Relaxed point defects in B2SiBeAs4 (I-4)

Each is one defect in a periodic cell, named by the atoms that it adds and removes. Nearby atoms may have rearranged, and its site needn't be the most stable one. Unless it was free, the lattice is the bulk crystal's, which may come from another functional.

One interstitial H atom (As24B12Be6HSi6, charge +1), loosely relaxed in r2SCAN:
49
Lattice="2.5401 -7.6204 -5.0088 2.5401 7.6204 -5.0088 7.6204 -2.5401 5.0088" pbc="T T T"
B 5.083 -2.521 -7.505
As 3.783 -3.659 -6.315
As 6.421 -1.402 -6.305
As 3.769 1.449 -6.318
Si 5.1 -5.079 -4.992
B 2.566 -2.552 -5.015
B 7.623 -2.519 -4.992
Si 5.034 -0.005 -5.009
B 2.548 2.542 -5.007
As 6.713 1.204 -3.82
As 3.671 -6.415 -3.695
As 6.539 -3.755 -3.691
As 11.608 -3.744 -3.694
As 3.659 -1.343 -3.673
As 8.778 -1.338 -3.691
As 3.64 3.787 -3.703
H 6.265 2.36 -2.906
Be 5.109 -7.62 -2.515
B 2.571 -5.088 -2.51
B 7.671 -5.079 -2.529
Be 5.111 -2.547 -2.501
Be 10.191 -2.549 -2.492
B 2.551 -0.016 -2.503
B 7.686 -0.038 -2.468
Be 4.908 2.647 -2.357
As 8.973 -9.064 -1.315
As 6.365 -6.202 -1.35
As 3.891 -3.978 -1.312
As 8.976 -3.975 -1.307
As 1.24 -1.129 -1.303
As 6.326 -1.125 -1.299
As 3.866 1.073 -1.281
As 8.976 1.124 -1.305
As 6.325 4 -1.274
B 5.18 -5.07 -0.069
Si 7.665 -7.628 -0.005
Si 2.576 -2.546 0.006
Si 7.66 -2.547 0.005
B 0.024 -0.011 -0.008
B 5.116 -0.013 0.003
Si 7.645 2.536 0.013
As 9.082 -6.302 1.313
As 6.232 -3.873 1.314
As 3.999 -1.222 1.315
As 9.077 -1.218 1.321
As 6.226 1.208 1.311
Be 7.656 -5.09 2.498
B 5.104 -2.55 2.491
Be 7.647 -0.007 2.505

One interstitial H atom (As24B12Be6HSi6, charge -1), loosely relaxed in r2SCAN:
49
Lattice="2.5401 -7.6204 -5.0088 2.5401 7.6204 -5.0088 7.6204 -2.5401 5.0088" pbc="T T T"
B 5.106 -2.519 -7.492
As 3.776 -3.626 -6.298
As 6.431 -1.413 -6.293
As 3.763 1.462 -6.296
H 6.466 1.228 -6.105
B 7.168 1.986 -5.457
B 2.569 -7.598 -5
Si 5.098 -5.063 -4.995
B 2.538 -2.522 -5.001
B 7.641 -2.523 -4.989
Si 5.091 0.018 -4.966
B 2.569 2.576 -4.992
As 3.651 -6.37 -3.691
As 6.529 -3.737 -3.676
As 11.616 -3.722 -3.667
As 3.652 -1.321 -3.683
As 8.745 -1.296 -3.669
As 3.687 3.783 -3.671
As 6.501 1.318 -3.617
Be 5.107 -7.651 -2.561
B 2.488 -5.026 -2.551
B 7.649 -5.057 -2.493
Be 5.099 -2.527 -2.48
Be 10.169 -2.513 -2.472
B 2.569 0.019 -2.486
B 7.648 0.014 -2.459
Be 5.113 2.587 -2.463
As 6.355 -6.27 -1.388
As 3.83 -3.973 -1.355
As 8.976 -8.999 -1.266
As 8.942 -3.93 -1.273
As 1.261 -1.099 -1.269
As 6.338 -1.109 -1.267
As 3.897 1.138 -1.288
As 8.981 1.151 -1.287
As 6.341 4.018 -1.283
Si 7.63 -7.595 0.016
Si 2.598 -2.539 0.019
B 5.114 0.022 0.009
Si 7.654 2.573 0.019
Si 7.623 -2.537 0.108
As 9.013 -6.242 1.309
As 4.017 -1.215 1.31
As 9.092 -1.18 1.334
As 6.229 1.245 1.328
As 6.189 -3.81 1.358
Be 7.631 -4.999 2.524
B 5.147 -2.477 2.546
Be 7.653 0.025 2.523

One interstitial H atom (As24B12Be6HSi6, atomic moments summing to 0.4 μB), loosely relaxed in r2SCAN:
49
Lattice="2.5401 -7.6204 -5.0088 2.5401 7.6204 -5.0088 7.6204 -2.5401 5.0088" pbc="T T T"
B 5.079 -2.507 -7.52
As 3.79 -3.649 -6.31
As 6.439 -1.428 -6.319
As 3.789 1.45 -6.294
Si 5.125 -5.076 -5.003
B 2.572 -2.551 -5.008
B 7.65 -2.514 -4.984
Si 5.086 -0.037 -5.037
B 2.569 2.537 -4.993
Si 5.114 5.062 -4.989
As 6.767 1.135 -3.883
As 3.684 -6.399 -3.691
As 6.554 -3.748 -3.686
As 11.605 -3.719 -3.685
As 3.679 -1.337 -3.677
As 8.789 -1.333 -3.668
As 3.622 3.795 -3.68
H 5.832 2.206 -3.223
Be 5.117 -7.62 -2.515
B 2.575 -5.083 -2.499
B 7.683 -5.076 -2.523
Be 5.12 -2.546 -2.493
Be 10.206 -2.535 -2.481
B 2.564 -0.017 -2.499
B 7.701 -0.027 -2.462
Be 4.827 2.759 -2.244
As 8.982 -9.06 -1.309
As 6.372 -6.195 -1.349
As 3.901 -3.977 -1.294
As 8.987 -3.969 -1.298
As 1.247 -1.125 -1.29
As 6.336 -1.116 -1.296
As 3.875 1.075 -1.276
As 8.99 1.121 -1.288
As 6.327 4.006 -1.262
B 5.196 -5.08 -0.066
Si 7.666 -7.63 0.001
Si 7.66 -2.549 0.01
B 0.032 0.001 -0.004
B 5.123 -0.012 0.005
Si 7.656 2.552 0.007
As 9.089 -6.301 1.319
As 6.23 -3.879 1.326
As 4.006 -1.221 1.319
As 9.085 -1.222 1.328
As 6.242 1.214 1.311
Be 7.662 -5.091 2.51
B 5.106 -2.551 2.499
Be 7.655 -0.003 2.51
